Relaxed crystal structures

RbCu2I3 (Cmcm), relaxed in r2SCAN+rVV10:
{"group": "Cmcm", "cell": {"a": 11.054, "b": 13.493, "c": 5.314}, "sites": [["Rb", "4c", 0, 0.1927, 0.25], ["Cu", "8e", 0.3377, 0, 0], ["I", "4c", 0, 0.612, 0.25], ["I", "8g", 0.2117, 0.8716, 0.25]]}

AgCuI2 (I-42d), relaxed in r2SCAN+rVV10:
{"group": "I-42d", "cell": {"a": 6.316, "c": 12.173}, "sites": [["Ag", "4a", 0, 0, 0], ["Cu", "4b", 0, 0, 0.5], ["I", "8d", 0.281, 0.25, 0.125]]}

Cu6I5Br (P3m1), relaxed in r2SCAN+rVV10:
{"group": "P3m1", "cell": {"a": 4.068, "c": 21.285}, "sites": [["Cu", "1a", 0, 0, 0], ["Cu", "1a", 0, 0, 0.3226], ["Cu", "1a", 0, 0, 0.6602], ["Cu", "1b", "1/3", "2/3", 0.5981], ["Cu", "1b", "1/3", "2/3", 0.938], ["Cu", "1c", "2/3", "1/3", 0.2588], ["I", "1a", 0, 0, 0.5391], ["I", "1a", 0, 0, 0.8789], ["I", "1b", "1/3", "2/3", 0.059], ["I", "1b", "1/3", "2/3", 0.7192], ["I", "1c", "2/3", "1/3", 0.3798], ["Br", "1a", 0, 0, 0.2087]]}

Cu6I5Br (Cm), relaxed in r2SCAN+rVV10:
{"group": "Cm", "cell": {"a": 7.254, "b": 12.565, "c": 7.252, "beta": 109.44}, "sites": [["Br", "2a", 0, 0, 0], ["I", "4b", 0.0013, 0.3327, 0.0005], ["I", "2a", 0.5002, 0, 0.5015], ["I", "4b", 0.5012, 0.3361, 0.5018], ["Cu", "2a", 0.1229, 0, 0.3612], ["Cu", "4b", 0.1251, 0.332, 0.3774], ["Cu", "2a", 0.6363, 0, 0.8801], ["Cu", "4b", 0.623, 0.3392, 0.8799]]}

YCuI (P-3m1), relaxed in r2SCAN+rVV10:
{"group": "P-3m1", "cell": {"a": 4.099, "c": 11.318}, "sites": [["Y", "2c", 0, 0, 0.1612], ["Cu", "2d", "1/3", "2/3", 0.0025], ["I", "2d", "1/3", "2/3", 0.6534]]}
